Relaxed point defects in In2AsP (P-4m2)

Each is one defect in a periodic cell, named by the atoms that it adds and removes. Nearby atoms may have rearranged, and its site needn't be the most stable one. Unless it was free, the lattice is the bulk crystal's, which may come from another functional.

One interstitial F atom (As24FIn48P24, charge +1), loosely relaxed in r2SCAN+rVV10:
97
Lattice="8.4625 0 -11.9609 4.2312 12.6937 -5.9804 8.4625 4.2312 11.9609" pbc="T T T"
F 14.801 13.642 -14.66
In 10.574 12.694 -13.557
In 10.579 8.461 -13.489
As 8.479 0.011 -11.926
As 12.693 8.483 -11.949
As 12.622 12.695 -11.909
In 8.325 2.249 -10.587
In 8.44 6.396 -10.423
In 12.691 6.382 -10.406
In 8.454 10.609 -10.432
In 12.649 10.569 -10.36
In 16.906 14.837 -10.376
P 10.57 2.531 -9.319
P 10.56 6.353 -8.986
P 14.802 10.572 -8.971
P 10.541 10.569 -8.945
In 6.341 4.255 -7.529
In 6.346 8.487 -7.533
In 10.566 8.455 -7.516
In 14.805 8.462 -7.515
In 6.343 12.71 -7.52
In 10.556 12.678 -7.499
In 14.806 12.679 -7.514
In 10.568 4.312 -7.45
As 4.251 0.02 -6.001
As 4.246 4.247 -5.968
As 8.438 4.227 -5.962
As 12.709 4.223 -5.975
As 4.242 8.5 -5.98
As 8.454 8.485 -5.98
As 12.684 8.452 -5.986
As 12.682 12.701 -5.985
As 16.922 12.702 -5.985
As 8.438 12.692 -5.948
In 12.682 10.583 -4.466
In 4.242 2.125 -4.448
In 8.478 2.135 -4.395
In 12.698 6.347 -4.429
In 4.224 6.38 -4.45
In 8.483 6.37 -4.448
In 4.222 10.587 -4.398
In 8.47 10.574 -4.396
In 16.92 10.594 -4.442
In 12.703 14.81 -4.432
In 16.913 14.815 -4.445
P 2.125 2.115 -3.002
P 6.342 2.079 -2.991
P 10.576 2.121 -2.958
P 6.36 6.292 -3.033
P 10.582 6.347 -2.986
P 14.81 6.336 -2.988
P 6.35 10.402 -2.961
P 10.587 10.563 -2.983
P 14.788 10.609 -3.024
P 19.039 10.604 -3.006
P 14.809 14.816 -2.992
P 19.026 14.8 -2.99
In 2.119 4.247 -1.592
In 6.385 4.204 -1.588
In 14.759 8.495 -1.609
In 10.587 12.684 -1.576
In 10.577 4.249 -1.515
In 14.822 4.232 -1.52
In 6.357 8.302 -1.502
In 10.584 8.452 -1.524
In 14.797 12.704 -1.547
In 6.36 12.062 -1.089
As 4.256 4.342 -0.091
As 16.891 8.59 -0.112
As 8.456 4.23 0.01
As 12.7 4.244 0.01
As 8.47 8.451 0.026
As 12.699 8.47 0.004
As 12.684 12.709 -0.006
As 16.914 12.726 -0.011
As 8.547 12.676 0.082
In 4.355 2.226 1.387
In 12.684 10.595 1.536
In 12.686 14.829 1.535
In 8.462 6.336 1.566
In 12.678 6.359 1.551
In 8.507 10.54 1.616
P 6.339 2.119 2.982
P 6.336 6.345 2.998
P 10.576 6.344 3.007
P 14.813 6.373 2.977
P 10.609 10.566 3.038
P 14.8 10.596 2.985
P 10.58 14.822 2.996
P 14.803 14.832 2.981
In 6.355 4.233 4.435
In 10.585 4.229 4.444
In 10.581 12.71 4.448
In 10.589 8.447 4.471
As 8.464 4.244 5.975
As 8.456 8.467 5.988
In 8.459 6.354 7.525

One interstitial Ni atom (As12In24NiP12, charge +4), loosely relaxed in r2SCAN+rVV10:
49
Lattice="-4.2312 -8.4625 -5.9804 4.2312 -8.4625 5.9804 -8.4625 4.2312 5.9804" pbc="T T T"
P -6.453 -6.346 -2.961
In -6.343 -8.499 -1.577
In -2.111 -12.692 -1.529
In -2.113 -4.268 -1.538
In -6.353 -4.24 -1.501
In -2.099 -8.499 -1.404
As -4.237 -12.662 -0.028
As 0 -12.627 0
As -4.266 -8.483 -0.003
As -4.24 -4.304 -0.002
As -8.593 -4.272 0.067
As -12.576 -4.226 0.083
In -8.338 -6.483 1.55
In -0.092 -2.226 1.512
In -4.229 -2.147 1.522
In -0.153 -14.716 1.562
In -4.227 -10.591 1.563
In -0.013 -10.577 1.644
In -4.2 -6.39 1.577
In 0.018 -6.384 1.61
In -8.373 -2.067 1.562
Ni -10.445 -4.243 1.749
P -10.579 -6.255 2.854
P -10.629 -2.26 2.871
P -6.354 -10.568 2.97
P -2.159 -10.591 3.046
P 2.128 -10.596 3.037
P -6.31 -6.38 3.025
P -2.103 -6.367 3.01
P -6.32 -2.164 3.003
P -2.142 -2.152 2.977
In -6.36 -12.702 4.336
In -2.131 -4.253 4.442
In -6.334 -0.009 4.404
In -6.336 -8.504 4.461
In -2.098 -8.461 4.462
In 2.149 -8.46 4.509
In -6.337 -4.265 4.458
As -8.442 -0.102 5.94
As -4.229 -0.06 5.936
As -4.231 -8.463 5.985
As 0.017 -8.478 5.995
As -8.429 -4.259 6.022
As -4.23 -4.255 5.98
In -4.267 -6.351 7.536
In -0.045 -6.336 7.491
In -4.234 -2.151 7.525
P -2.141 -6.369 8.939
P -6.31 -2.112 8.992

One interstitial Ni atom (As12In24NiP12, charge +1, atomic moments summing to 0.8 μB), relaxed in r2SCAN+rVV10:
49
Lattice="-4.2312 -8.4625 -5.9804 4.2312 -8.4625 5.9804 -8.4625 4.2312 5.9804" pbc="T T T"
P -6.394 -6.335 -3.006
In -2.119 -12.625 -1.559
In -6.354 -8.465 -1.601
In -2.125 -4.292 -1.559
In -6.375 -4.237 -1.533
In -2.122 -8.465 -1.379
As -4.289 -8.464 0.014
As -4.247 -4.25 -0.015
As -8.548 -4.229 0.02
As 0.027 -8.47 0.057
In -0.083 -14.803 1.486
In -4.257 -10.593 1.543
In -4.22 -6.342 1.548
In -4.217 -2.116 1.509
In -0.057 -2.126 1.471
In -0.026 -10.606 1.574
In -8.366 -6.432 1.556
In -0.002 -6.329 1.56
In -8.377 -2.031 1.573
Ni -9.895 -4.228 2.072
P -10.596 -6.263 2.882
P -10.618 -2.199 2.892
P -6.371 -10.574 2.975
P -2.154 -10.586 2.999
P 2.096 -10.617 2.986
P -6.309 -6.357 3.022
P -2.117 -6.34 2.989
P 2.109 -6.299 2.983
P -6.297 -2.112 3.008
P -2.123 -2.128 2.967
In -6.411 -12.694 4.397
In -6.354 -8.488 4.441
In -2.124 -8.46 4.419
In 2.066 -8.457 4.394
In -6.363 -4.231 4.44
In -2.141 -4.227 4.432
In -6.341 0.028 4.417
As 4.168 -8.46 5.933
As -0.012 -4.21 5.948
As -8.466 -0.033 5.94
As -4.221 -0.011 5.944
As -4.233 -8.452 5.961
As -0.021 -8.46 5.963
As -8.476 -8.437 5.958
As -4.248 -4.229 5.981
In -4.261 -6.344 7.515
In -0.024 -6.333 7.481
In -4.251 -2.112 7.511
P -2.134 -6.341 8.938

One interstitial Ni atom (As12In24NiP12, charge +3, atomic moments summing to 0.8 μB), relaxed in r2SCAN+rVV10:
49
Lattice="-4.2312 -8.4625 -5.9804 4.2312 -8.4625 5.9804 -8.4625 4.2312 5.9804" pbc="T T T"
P -6.415 -6.345 -2.986
In -2.104 -12.674 -1.551
In -6.358 -8.481 -1.587
In -6.358 -4.251 -1.509
In -2.114 -4.288 -1.549
In -2.107 -8.482 -1.329
As -0.014 -12.681 -0.005
As -4.294 -8.488 0.016
As -8.592 -4.257 0.027
As -4.235 -4.286 -0.005
As 0.043 -8.494 0.075
In -0.106 -14.819 1.515
In -4.207 -2.132 1.518
In -0.074 -2.136 1.488
In -4.255 -10.621 1.559
In -0.04 -10.628 1.609
In -8.322 -6.461 1.582
In -4.208 -6.375 1.571
In -0.008 -6.349 1.585
In -8.336 -2.055 1.593
Ni -9.89 -4.257 2.036
P -10.597 -6.235 2.884
P -10.619 -2.271 2.897
P -6.371 -10.591 2.972
P -2.17 -10.604 3.023
P 2.092 -10.627 2.994
P -6.289 -6.385 3.045
P -2.115 -6.368 3.004
P -6.277 -2.143 3.024
P -2.126 -2.144 2.978
In -6.445 -12.712 4.385
In -2.133 -8.478 4.445
In 2.056 -8.47 4.416
In -2.137 -4.249 4.437
In -6.35 0.019 4.421
In -6.362 -8.527 4.46
In -6.352 -4.258 4.463
As 4.159 -8.471 5.94
As -0.002 -4.216 5.933
As -8.461 -0.055 5.95
As -4.232 -0.028 5.949
As -4.249 -8.476 5.979
As -0.027 -8.476 5.971
As -4.236 -4.253 5.979
In -4.271 -6.358 7.537
In -0.029 -6.34 7.488
In -4.251 -2.141 7.524
P -2.137 -6.358 8.933
P -6.349 -2.094 8.957

One interstitial Ni atom (As24In48NiP24, charge +2, atomic moments summing to 1.4 μB), relaxed in r2SCAN+rVV10:
97
Lattice="8.4625 0 -11.9609 4.2312 12.6937 -5.9804 8.4625 4.2312 11.9609" pbc="T T T"
In 10.57 8.459 -13.508
In 10.547 12.691 -13.533
In 14.814 12.693 -13.286
As 8.466 8.461 -11.959
As 12.705 8.492 -11.991
As 12.623 12.689 -11.929
In 8.386 2.113 -10.461
In 8.447 6.348 -10.423
In 12.711 6.37 -10.424
In 8.447 10.583 -10.43
In 12.684 10.566 -10.384
In 16.919 14.819 -10.385
P 10.551 1.996 -9.051
P 6.347 6.349 -8.963
P 10.577 6.32 -8.995
P 10.544 10.575 -8.953
P 14.8 10.576 -8.961
P 14.795 14.801 -8.961
In 6.27 12.694 -7.58
In 6.335 4.234 -7.527
In 10.611 4.193 -7.541
In 10.582 8.437 -7.529
In 6.312 8.473 -7.533
In 14.812 8.461 -7.519
In 10.61 12.692 -7.502
In 14.803 12.689 -7.518
As 4.234 4.229 -5.975
As 8.47 4.201 -6.008
As 12.702 4.204 -5.993
As 8.444 8.438 -6
As 12.687 8.453 -5.993
As 8.362 12.692 -5.961
As 12.692 12.691 -5.952
As 16.912 12.686 -5.976
In 12.675 6.342 -4.458
In 4.157 10.584 -4.482
In 4.218 2.114 -4.444
In 8.448 2.123 -4.405
In 4.22 6.344 -4.435
In 8.477 6.32 -4.444
In 8.602 10.49 -4.424
In 12.733 10.558 -4.439
In 16.929 10.576 -4.435
In 12.731 14.826 -4.438
In 16.91 14.807 -4.449
Ni 7.032 12.691 -3.92
P 6.324 10.693 -3.072
P 6.312 2.119 -2.966
P 2.117 6.341 -2.984
P 10.577 6.333 -2.997
P 14.787 6.342 -3.016
P 6.349 6.373 -3.006
P 10.641 10.56 -2.956
P 14.824 10.575 -2.982
P 10.638 14.818 -2.957
P 14.819 14.807 -2.981
P 19.017 14.801 -2.995
In 2.083 4.221 -1.555
In 14.756 4.235 -1.576
In 6.386 8.498 -1.554
In 14.791 8.451 -1.562
In 10.566 4.228 -1.541
In 6.352 4.254 -1.54
In 10.604 8.429 -1.526
In 10.591 12.689 -1.536
In 14.81 12.692 -1.54
As 8.453 4.24 -0.003
As 12.674 4.228 -0.003
As 16.869 4.233 -0.041
As 4.21 4.254 -0.02
As 8.478 8.482 -0.006
As 12.707 8.459 0.011
As 16.905 8.467 -0.012
As 12.699 12.686 0.002
As 8.516 12.683 0.059
In 12.67 6.342 1.539
In 8.456 6.353 1.538
In 12.691 10.578 1.549
In 12.673 14.808 1.531
In 4.367 2.198 1.558
In 8.472 10.557 1.589
P 14.784 6.348 2.989
P 6.347 6.354 2.984
P 10.565 6.352 2.987
P 10.59 10.568 3.008
P 10.571 14.801 2.99
P 14.795 14.801 2.972
In 10.573 4.238 4.428
In 10.578 8.455 4.446
In 10.554 12.692 4.436
In 6.369 4.259 4.452
As 8.474 4.233 5.983
As 12.689 4.234 5.976
As 8.46 8.466 5.978
As 12.676 12.682 5.978
In 8.443 6.354 7.511
P 10.562 6.351 8.953

One interstitial Ni atom (As24In48NiP24), relaxed in r2SCAN+rVV10:
97
Lattice="8.4625 0 -11.9609 4.2312 12.6937 -5.9804 8.4625 4.2312 11.9609" pbc="T T T"
In 10.571 8.46 -13.5
In 10.556 12.69 -13.523
In 14.772 12.7 -13.283
As 12.709 8.476 -11.986
As 12.613 12.69 -11.902
In 8.43 2.11 -10.436
In 8.462 6.342 -10.421
In 12.696 6.354 -10.431
In 8.456 10.575 -10.417
In 12.674 10.555 -10.389
In 16.925 14.822 -10.384
P 10.542 2.037 -9.004
P 6.35 6.343 -8.97
P 10.581 6.327 -8.98
P 14.802 10.572 -8.962
P 10.557 10.567 -8.947
In 10.602 4.177 -7.557
In 6.343 4.228 -7.521
In 10.565 8.439 -7.519
In 6.339 8.46 -7.524
In 14.807 8.461 -7.51
In 6.315 12.687 -7.542
In 10.571 12.699 -7.508
In 14.803 12.692 -7.519
As 4.234 4.222 -5.972
As 8.478 4.222 -6.002
As 12.696 4.212 -5.983
As 8.451 8.46 -5.979
As 12.684 8.466 -5.982
As 8.418 12.689 -5.984
As 12.689 12.696 -5.97
As 16.921 12.691 -5.98
In 12.676 6.345 -4.452
In 4.21 10.583 -4.461
In 4.226 2.111 -4.431
In 8.44 2.139 -4.413
In 4.233 6.346 -4.439
In 8.46 6.342 -4.446
In 8.524 10.558 -4.425
In 12.712 10.578 -4.432
In 16.934 10.578 -4.432
In 12.71 14.815 -4.431
In 16.927 14.809 -4.438
Ni 6.999 12.708 -3.73
P 6.328 2.134 -2.965
P 10.564 2.119 -2.98
P 2.124 6.342 -2.985
P 10.571 6.343 -2.991
P 14.787 6.347 -3.006
P 6.348 6.376 -2.992
P 10.611 10.567 -2.975
P 14.821 10.581 -2.989
P 6.328 10.666 -3.035
P 10.608 14.817 -2.971
P 14.82 14.807 -2.987
P 19.037 14.799 -2.992
In 14.79 4.239 -1.557
In 6.375 8.533 -1.575
In 14.797 8.46 -1.555
In 2.105 4.225 -1.537
In 10.569 4.236 -1.534
In 6.333 4.261 -1.532
In 10.589 8.452 -1.532
In 10.551 12.693 -1.546
In 14.798 12.694 -1.538
As 4.218 4.224 0.007
As 8.453 4.234 0.004
As 12.686 4.231 0
As 16.894 4.233 -0.025
As 8.469 8.479 -0.001
As 12.699 8.456 0.01
As 16.906 8.459 -0.009
As 12.678 12.689 -0.002
As 16.917 12.691 0.001
As 8.493 12.693 0.072
In 12.678 6.344 1.55
In 8.446 6.355 1.539
In 12.694 10.58 1.546
In 12.685 14.802 1.543
In 4.284 2.132 1.567
In 8.473 10.564 1.581
P 10.559 6.348 2.989
P 14.792 6.348 2.989
P 6.338 6.351 2.994
P 10.59 10.559 3.007
P 10.579 14.811 2.999
P 14.802 14.798 2.982
In 6.356 4.242 4.449
In 10.565 4.232 4.435
In 10.569 12.688 4.431
In 10.581 8.451 4.451
As 8.463 4.233 5.994
As 12.683 4.228 5.976
As 8.463 8.462 5.987
As 12.681 12.688 5.972
In 8.454 6.35 7.531
P 10.571 6.348 8.968

One interstitial Co atom (As12CoIn24P12, charge +3, atomic moments summing to 2 μB), loosely relaxed in r2SCAN+rVV10:
49
Lattice="-4.2312 -8.4625 -5.9804 4.2312 -8.4625 5.9804 -8.4625 4.2312 5.9804" pbc="T T T"
P -6.422 -6.351 -2.958
In -6.351 -8.489 -1.557
In -2.107 -12.703 -1.514
In -2.127 -4.262 -1.512
In -6.356 -4.238 -1.519
In -2.125 -8.479 -1.358
As -4.285 -8.481 0.033
As -8.559 -4.261 0.038
As -4.249 -4.286 0.009
As -12.587 -4.234 0.084
In -0.096 -2.224 1.534
In -4.229 -2.142 1.535
In -0.13 -14.721 1.562
In -4.231 -10.603 1.563
In -0.007 -10.584 1.621
In -8.367 -6.461 1.553
In -4.216 -6.374 1.587
In 0.018 -6.379 1.604
In -8.385 -2.061 1.551
Co -10.488 -4.25 1.679
P -10.585 -6.262 2.915
P -10.612 -2.245 2.92
P -6.358 -10.577 2.963
P -2.141 -10.595 3.021
P -6.322 -6.374 3.024
P -2.102 -6.365 3.003
P -6.323 -2.147 3.003
P -2.145 -2.147 3.002
In -6.369 -12.714 4.318
In -6.333 -8.505 4.446
In -2.086 -8.471 4.445
In -2.128 -4.26 4.449
In -6.345 -0.003 4.413
In 2.148 -8.479 4.474
In -6.343 -4.255 4.451
As -4.239 -0.045 5.945
As -4.215 -8.465 5.959
As 0.029 -8.485 5.985
As -8.444 -8.413 5.977
As -8.422 -4.255 6.027
As -4.235 -4.255 5.977
As -0.002 -4.22 5.961
As -8.448 -0.084 5.956
In -4.255 -6.365 7.516
In -0.017 -6.353 7.494
In -4.235 -2.144 7.511
P -2.13 -6.379 8.924
P -6.324 -6.38 9
P -6.307 -2.118 8.991

One interstitial Co atom (As12CoIn24P12, charge +1, atomic moments summing to 1.9 μB), loosely relaxed in r2SCAN+rVV10:
49
Lattice="-4.2312 -8.4625 -5.9804 4.2312 -8.4625 5.9804 -8.4625 4.2312 5.9804" pbc="T T T"
P -2.161 -6.396 -3.035
P -6.39 -6.338 -3.001
In -2.104 -12.676 -1.556
In -6.357 -8.465 -1.591
In -6.314 -4.23 -1.556
In -2.101 -4.245 -1.553
In -2.146 -8.459 -1.361
As -0.007 -12.674 -0.01
As -4.306 -8.468 0.036
As 0.022 -8.465 0.048
As -8.492 -4.234 -0.027
As -4.218 -4.249 -0.005
In -0.081 -14.804 1.496
In -8.362 -6.425 1.517
In -4.221 -2.114 1.514
In -0.058 -2.123 1.485
In -8.373 -2.048 1.53
In -4.258 -10.601 1.55
In -0.026 -10.593 1.563
In -4.225 -6.344 1.558
In -0.01 -6.333 1.552
Co -10.018 -4.23 1.986
P -10.598 -6.297 2.934
P -6.371 -10.581 2.985
P -2.146 -10.578 2.997
P 2.093 -10.596 2.982
P -6.324 -6.353 3.017
P -2.118 -6.343 2.993
P 2.104 -6.322 2.974
P -6.313 -2.111 2.999
P -2.125 -2.125 2.976
In -6.399 -12.698 4.401
In -6.358 -8.485 4.436
In -2.128 -8.458 4.427
In 2.064 -8.457 4.395
In -6.364 -4.227 4.435
In -2.129 -4.229 4.43
In -6.343 0.025 4.414
As 4.175 -8.46 5.941
As 0.001 -4.212 5.948
As -4.231 -0.029 5.949
As -0.02 -8.458 5.968
As -4.245 -8.44 5.966
As -4.247 -4.232 5.968
As -8.453 -0.021 5.955
In -4.259 -6.336 7.517
In -0.024 -6.33 7.484
In -4.248 -2.126 7.511
P -2.132 -6.34 8.944

One interstitial Co atom (As12CoIn24P12, atomic moments summing to 1 μB), loosely relaxed in r2SCAN+rVV10:
49
Lattice="-4.2312 -8.4625 -5.9804 4.2312 -8.4625 5.9804 -8.4625 4.2312 5.9804" pbc="T T T"
P -6.409 -6.335 -3.005
In -2.121 -12.584 -1.601
In -6.349 -8.465 -1.596
In -2.136 -4.334 -1.599
In -6.419 -4.24 -1.512
In -2.094 -8.462 -1.421
As -0.031 -12.663 -0.04
As -4.26 -8.464 -0.001
As -8.428 -8.43 -0.004
As -8.582 -4.226 0.032
As -4.253 -4.246 -0.026
As 0.027 -8.471 0.074
In -0.062 -2.126 1.449
In -0.108 -14.8 1.469
In -4.255 -10.588 1.534
In -4.201 -6.342 1.537
In -4.21 -2.118 1.507
In -0.027 -10.613 1.576
In -8.336 -6.373 1.603
In 0.012 -6.322 1.56
In -8.357 -2.091 1.64
Co -9.934 -4.228 2.098
P -10.608 -6.273 2.838
P -10.65 -2.19 2.851
P -6.368 -10.567 2.971
P -2.156 -10.591 3.002
P 2.089 -10.626 2.986
P -6.262 -6.369 3.047
P -2.104 -6.336 2.992
P -6.257 -2.096 3.041
P -2.116 -2.128 2.964
In -6.409 -12.694 4.388
In -2.144 -8.462 4.422
In 2.053 -8.457 4.372
In -6.364 -4.231 4.448
In -2.138 -4.224 4.437
In -6.319 0.043 4.448
In -6.335 -8.5 4.466
As 4.15 -8.457 5.909
As -0.001 -4.215 5.945
As -8.484 -0.039 5.922
As -4.224 -8.501 6.002
As -0.029 -8.461 5.955
As -4.244 -4.23 5.995
In -4.272 -6.365 7.506
In -0.038 -6.338 7.483
In -4.246 -2.093 7.502
P -2.148 -6.349 8.936
P -6.346 -2.059 8.963

One interstitial Co atom (As12CoIn24P12, charge +2, atomic moments summing to 2.6 μB), loosely relaxed in r2SCAN+rVV10:
49
Lattice="-4.2312 -8.4625 -5.9804 4.2312 -8.4625 5.9804 -8.4625 4.2312 5.9804" pbc="T T T"
As -4.222 -8.476 -5.951
P -2.168 -6.453 -3.05
P -6.418 -6.348 -2.976
In -6.366 -8.485 -1.584
In -2.096 -12.694 -1.527
In -2.097 -4.265 -1.532
In -6.313 -4.246 -1.53
In -2.167 -8.475 -1.314
As 0.005 -12.675 0.007
As -8.539 -4.262 0
As -4.22 -4.281 0.009
As -4.329 -8.484 0.056
As 0.023 -8.487 0.054
In -0.113 -14.79 1.528
In -8.354 -6.488 1.52
In -0.084 -2.172 1.509
In -4.222 -2.137 1.519
In -8.364 -2.03 1.518
In -4.25 -10.623 1.565
In -0.022 -10.605 1.597
In -4.222 -6.364 1.581
In 0 -6.364 1.584
Co -9.993 -4.245 1.989
P -10.608 -6.276 2.926
P -6.374 -10.597 2.973
P -2.15 -10.598 3.02
P 2.111 -10.611 3.008
P -6.333 -6.374 3.025
P -2.114 -6.365 3.006
P 2.125 -6.344 3.003
P -6.323 -2.145 2.996
P -2.141 -2.148 2.993
In -6.408 -12.717 4.371
In -6.361 -8.514 4.436
In -2.096 -8.474 4.439
In -6.362 -4.252 4.446
In -2.135 -4.253 4.443
In -6.359 0.005 4.4
In 2.116 -8.476 4.45
As -4.237 -8.443 5.947
As -4.249 -0.065 5.937
As 0.005 -8.48 5.984
As -4.249 -4.254 5.975
As -0.003 -4.221 5.952
As -8.447 -0.062 5.967
In -4.267 -6.352 7.519
In -0.028 -6.345 7.485
In -4.253 -2.156 7.516
P -2.139 -6.363 8.932
